Relaxed crystal structures

BaSb2F12 (P-1), relaxed in HSE06+D3:
{"group": "P-1", "cell": {"a": 4.983, "b": 5.001, "c": 9.028, "alpha": 101.86, "beta": 91.91, "gamma": 96.79}, "sites": [["Ba", "1a", 0, 0, 0], ["Sb", "2i", 0.4058, 0.3102, 0.7237], ["F", "2i", 0.1398, 0.4643, 0.8562], ["F", "2i", 0.1729, 0.9768, 0.7087], ["F", "2i", 0.2454, 0.4084, 0.5594], ["F", "2i", 0.32, 0.8533, 0.3787], ["F", "2i", 0.3707, 0.3484, 0.2123], ["F", "2i", 0.4554, 0.7896, 0.0945]]}

BaCdSb2 (Imm2), relaxed in HSE06+D3:
{"group": "Imm2", "cell": {"a": 4.485, "b": 23.589, "c": 4.541}, "sites": [["Ba", "4d", 0, 0.1134, 0], ["Cd", "4d", 0, 0.2503, 0.5014], ["Sb", "4d", 0, 0.3277, 0.0011], ["Sb", "2a", 0, 0, 0.5095], ["Sb", "2b", 0, 0.5, 0.4247]]}

BaSnSb2Te5 (P3m1), relaxed in HSE06+D3:
{"group": "P3m1", "cell": {"a": 4.361, "c": 17.744}, "sites": [["Ba", "1a", 0, 0, 0], ["Te", "1b", "1/3", "2/3", 0.1262], ["Sn", "1c", "2/3", "1/3", 0.2314], ["Te", "1a", 0, 0, 0.3334], ["Sb", "1b", "1/3", "2/3", 0.4408], ["Te", "1c", "2/3", "1/3", 0.5304], ["Te", "1a", 0, 0, 0.6754], ["Sb", "1b", "1/3", "2/3", 0.766], ["Te", "1c", "2/3", "1/3", 0.8734]]}

Ba2SbTe2F3 (P3m1), relaxed in r2SCAN+rVV10:
{"group": "P3m1", "cell": {"a": 4.397, "c": 12.536}, "sites": [["Ba", "1a", 0, 0, 0], ["F", "1b", "1/3", "2/3", 0.0541], ["F", "1a", 0, 0, 0.1957], ["Ba", "1b", "1/3", "2/3", 0.2836], ["F", "1c", "2/3", "1/3", 0.3078], ["Te", "1a", 0, 0, 0.5226], ["Sb", "1b", "1/3", "2/3", 0.6565], ["Te", "1c", "2/3", "1/3", 0.8031]]}

Ba4SbTe2F7 (R3m), relaxed in HSE06+D3:
{"group": "R3m", "cell": {"a": 4.335, "c": 59.043}, "sites": [["Ba", "3a", 0, 0, 0], ["Ba", "3a", 0, 0, 0.3941], ["Ba", "3a", 0, 0, 0.788], ["Ba", "3a", 0, 0, 0.1815], ["F", "3a", 0, 0, 0.3466], ["F", "3a", 0, 0, 0.0435], ["F", "3a", 0, 0, 0.7404], ["F", "3a", 0, 0, 0.4374], ["F", "3a", 0, 0, 0.1348], ["F", "3a", 0, 0, 0.8308], ["F", "3a", 0, 0, 0.5249], ["Te", "3a", 0, 0, 0.6269], ["Sb", "3a", 0, 0, 0.2621], ["Te", "3a", 0, 0, 0.9013]]}

BaSbTe2F (Pmn21), relaxed in r2SCAN+rVV10:
{"group": "Pmn2_1", "cell": {"a": 4.387, "b": 15.687, "c": 4.514}, "sites": [["Ba", "2a", 0, 0.0933, 0], ["F", "2a", 0, 0.0011, 0.5009], ["Sb", "2a", 0, 0.6319, 0.0175], ["Te", "2a", 0, 0.3961, 0.9354], ["Te", "2a", 0, 0.807, -0.0006]]}

Ba4SbTe2F7 (P3m1), relaxed in HSE06+D3:
{"group": "P3m1", "cell": {"a": 4.33, "c": 20.209}, "sites": [["Ba", "1a", 0, 0, 0], ["Ba", "1b", "1/3", "2/3", 0.1775], ["Ba", "1c", "2/3", "1/3", 0.3545], ["Ba", "1a", 0, 0, 0.5308], ["F", "1b", "1/3", "2/3", 0.0396], ["F", "1a", 0, 0, 0.1277], ["F", "1c", "2/3", "1/3", 0.2162], ["F", "1b", "1/3", "2/3", 0.3047], ["F", "1a", 0, 0, 0.3944], ["F", "1c", "2/3", "1/3", 0.4806], ["F", "1b", "1/3", "2/3", 0.5637], ["Te", "1a", 0, 0, 0.712], ["Sb", "1b", "1/3", "2/3", 0.7916], ["Te", "1c", "2/3", "1/3", 0.8842]]}

Ba4Sb3Te5F7 (P3m1), relaxed in r2SCAN+rVV10:
{"group": "P3m1", "cell": {"a": 4.343, "c": 30.205}, "sites": [["Ba", "1a", 0, 0, 0], ["Ba", "1b", "1/3", "2/3", 0.1191], ["Ba", "1c", "2/3", "1/3", 0.2376], ["Ba", "1a", 0, 0, 0.3553], ["F", "1b", "1/3", "2/3", 0.027], ["F", "1a", 0, 0, 0.0858], ["F", "1c", "2/3", "1/3", 0.1453], ["F", "1b", "1/3", "2/3", 0.2046], ["F", "1a", 0, 0, 0.2648], ["F", "1c", "2/3", "1/3", 0.322], ["F", "1b", "1/3", "2/3", 0.3759], ["Te", "1c", "2/3", "1/3", 0.4623], ["Sb", "1b", "1/3", "2/3", 0.5178], ["Te", "1a", 0, 0, 0.581], ["Sb", "1c", "2/3", "1/3", 0.6472], ["Te", "1b", "1/3", "2/3", 0.7022], ["Te", "1a", 0, 0, 0.8018], ["Sb", "1b", "1/3", "2/3", 0.8571], ["Te", "1c", "2/3", "1/3", 0.9209]]}

Ba11Sb3Te5F21 (P3m1), relaxed in HSE06+D3:
{"group": "P3m1", "cell": {"a": 4.304, "c": 54.993}, "sites": [["Ba", "1a", 0, 0, 0], ["Ba", "1b", "1/3", "2/3", 0.0654], ["Ba", "1c", "2/3", "1/3", 0.1306], ["Ba", "1a", 0, 0, 0.1957], ["Ba", "1b", "1/3", "2/3", 0.2609], ["Ba", "1c", "2/3", "1/3", 0.3261], ["Ba", "1a", 0, 0, 0.3912], ["Ba", "1b", "1/3", "2/3", 0.4564], ["Ba", "1c", "2/3", "1/3", 0.5216], ["Ba", "1a", 0, 0, 0.5865], ["Ba", "1c", "2/3", "1/3", 0.8342], ["F", "1b", "1/3", "2/3", 0.016], ["F", "1a", 0, 0, 0.048], ["F", "1c", "2/3", "1/3", 0.0811], ["F", "1b", "1/3", "2/3", 0.1132], ["F", "1a", 0, 0, 0.1463], ["F", "1c", "2/3", "1/3", 0.1784], ["F", "1b", "1/3", "2/3", 0.2115], ["F", "1a", 0, 0, 0.2435], ["F", "1c", "2/3", "1/3", 0.2766], ["F", "1b", "1/3", "2/3", 0.3087], ["F", "1a", 0, 0, 0.3418], ["F", "1c", "2/3", "1/3", 0.3739], ["F", "1b", "1/3", "2/3", 0.407], ["F", "1a", 0, 0, 0.4391], ["F", "1c", "2/3", "1/3", 0.4721], ["F", "1b", "1/3", "2/3", 0.5043], ["F", "1a", 0, 0, 0.5378], ["F", "1c", "2/3", "1/3", 0.5689], ["F", "1b", "1/3", "2/3", 0.6001], ["F", "1a", 0, 0, 0.8173], ["F", "1b", "1/3", "2/3", 0.8484], ["Te", "1c", "2/3", "1/3", 0.646], ["Sb", "1b", "1/3", "2/3", 0.6756], ["Te", "1a", 0, 0, 0.7099], ["Sb", "1c", "2/3", "1/3", 0.7449], ["Te", "1b", "1/3", "2/3", 0.7744], ["Te", "1a", 0, 0, 0.8941], ["Sb", "1b", "1/3", "2/3", 0.9233], ["Te", "1c", "2/3", "1/3", 0.9579]]}

Ba3Sb2Te4F4 (P3m1), relaxed in r2SCAN+rVV10:
{"group": "P3m1", "cell": {"a": 4.398, "c": 21.929}, "sites": [["Ba", "1a", 0, 0, 0], ["Ba", "1b", "1/3", "2/3", 0.1619], ["Ba", "1c", "2/3", "1/3", 0.3238], ["F", "1b", "1/3", "2/3", 0.0406], ["F", "1a", 0, 0, 0.1219], ["F", "1c", "2/3", "1/3", 0.2017], ["F", "1b", "1/3", "2/3", 0.2828], ["Te", "1a", 0, 0, 0.4281], ["Sb", "1c", "2/3", "1/3", 0.5176], ["Te", "1b", "1/3", "2/3", 0.5913], ["Te", "1a", 0, 0, 0.7319], ["Sb", "1b", "1/3", "2/3", 0.8062], ["Te", "1c", "2/3", "1/3", 0.8954]]}

Ba4SbTe2F7 (R3m), relaxed in HSE06+D3:
{"group": "R3m", "cell": {"a": 4.342, "c": 117.688}, "sites": [["Ba", "3a", 0, 0, 0], ["Ba", "3a", 0, 0, 0.3636], ["Ba", "3a", 0, 0, 0.7272], ["Ba", "3a", 0, 0, 0.0907], ["Ba", "3a", 0, 0, 0.4542], ["Ba", "3a", 0, 0, 0.8177], ["Ba", "3a", 0, 0, 0.1813], ["Ba", "3a", 0, 0, 0.5449], ["F", "3a", 0, 0, 0.341], ["F", "3a", 0, 0, 0.7045], ["F", "3a", 0, 0, 0.068], ["F", "3a", 0, 0, 0.4316], ["F", "3a", 0, 0, 0.7951], ["F", "3a", 0, 0, 0.1586], ["F", "3a", 0, 0, 0.5222], ["F", "3a", 0, 0, 0.0227], ["F", "3a", 0, 0, 0.3863], ["F", "3a", 0, 0, 0.7498], ["F", "3a", 0, 0, 0.1133], ["F", "3a", 0, 0, 0.4768], ["F", "3a", 0, 0, 0.8404], ["F", "3a", 0, 0, 0.2038], ["Te", "3a", 0, 0, 0.8974], ["Sb", "3a", 0, 0, 0.5804], ["Te", "3a", 0, 0, 0.2607], ["Te", "3a", 0, 0, 0.9508], ["Sb", "3a", 0, 0, 0.2979], ["Te", "3a", 0, 0, 0.6474]]}

Ba6Sb3Te2F11 (P3m1), relaxed in HSE06+D3:
{"group": "P3m1", "cell": {"a": 4.315, "c": 30.776}, "sites": [["Ba", "1a", 0, 0, 0], ["Ba", "1b", "1/3", "2/3", 0.1168], ["Ba", "1c", "2/3", "1/3", 0.2331], ["Ba", "1a", 0, 0, 0.3495], ["Ba", "1b", "1/3", "2/3", 0.466], ["Ba", "1c", "2/3", "1/3", 0.5819], ["F", "1b", "1/3", "2/3", 0.0273], ["F", "1a", 0, 0, 0.0848], ["F", "1c", "2/3", "1/3", 0.1436], ["F", "1b", "1/3", "2/3", 0.2012], ["F", "1a", 0, 0, 0.26], ["F", "1c", "2/3", "1/3", 0.3175], ["F", "1b", "1/3", "2/3", 0.3763], ["F", "1a", 0, 0, 0.434], ["F", "1c", "2/3", "1/3", 0.4936], ["F", "1b", "1/3", "2/3", 0.5494], ["F", "1a", 0, 0, 0.6052], ["Sb", "1b", "1/3", "2/3", 0.6842], ["Sb", "1c", "2/3", "1/3", 0.7326], ["Te", "1a", 0, 0, 0.8101], ["Sb", "1b", "1/3", "2/3", 0.863], ["Te", "1c", "2/3", "1/3", 0.9241]]}
